Relaxed crystal structures

Zn3Al2S6 (R3), relaxed in HSE06:
{"group": "R3", "cell": {"a": 6.603, "c": 18.402}, "sites": [["Zn", "9b", 0.0056, 0.3168, 0], ["Al", "3a", 0, 0, 0.1658], ["Al", "3a", 0, 0, 0.5027], ["S", "3a", 0, 0, 0.2898], ["S", "3a", 0, 0, 0.6271], ["S", "3a", 0, 0, 0.9507], ["S", "9b", 0.0203, 0.3353, 0.1281]]}

Zn2SnS4 (I-42m), relaxed in HSE06:
{"group": "I-42m", "cell": {"a": 5.481, "c": 10.714}, "sites": [["Zn", "4d", 0, 0.5, 0.25], ["Sn", "2a", 0, 0, 0], ["S", "8i", 0.2423, 0.2423, 0.3754]]}

MgZn3S4 (P-43m), relaxed in HSE06:
{"group": "P-43m", "cell": {"a": 5.484}, "sites": [["Mg", "1a", 0, 0, 0], ["Zn", "3c", 0, 0.5, 0.5], ["S", "4e", 0.2554, 0.2554, 0.2554]]}

CdZn3S4 (P-43m), relaxed in HSE06:
{"group": "P-43m", "cell": {"a": 5.54}, "sites": [["Cd", "1a", 0, 0, 0], ["Zn", "3c", 0, 0.5, 0.5], ["S", "4e", 0.2617, 0.2617, 0.2617]]}

CdZnS2 (P-4m2), relaxed in HSE06:
{"group": "P-4m2", "cell": {"a": 3.979, "c": 5.706}, "sites": [["Cd", "1a", 0, 0, 0], ["Zn", "1c", 0.5, 0.5, 0.5], ["S", "2g", 0, 0.5, 0.2741]]}

HgZnS2 (R3m), relaxed in HSE06:
{"group": "R3m", "cell": {"a": 4, "c": 19.776}, "sites": [["Hg", "3a", 0, 0, 0], ["Zn", "3a", 0, 0, 0.4966], ["S", "3a", 0, 0, 0.1279], ["S", "3a", 0, 0, 0.6146]]}
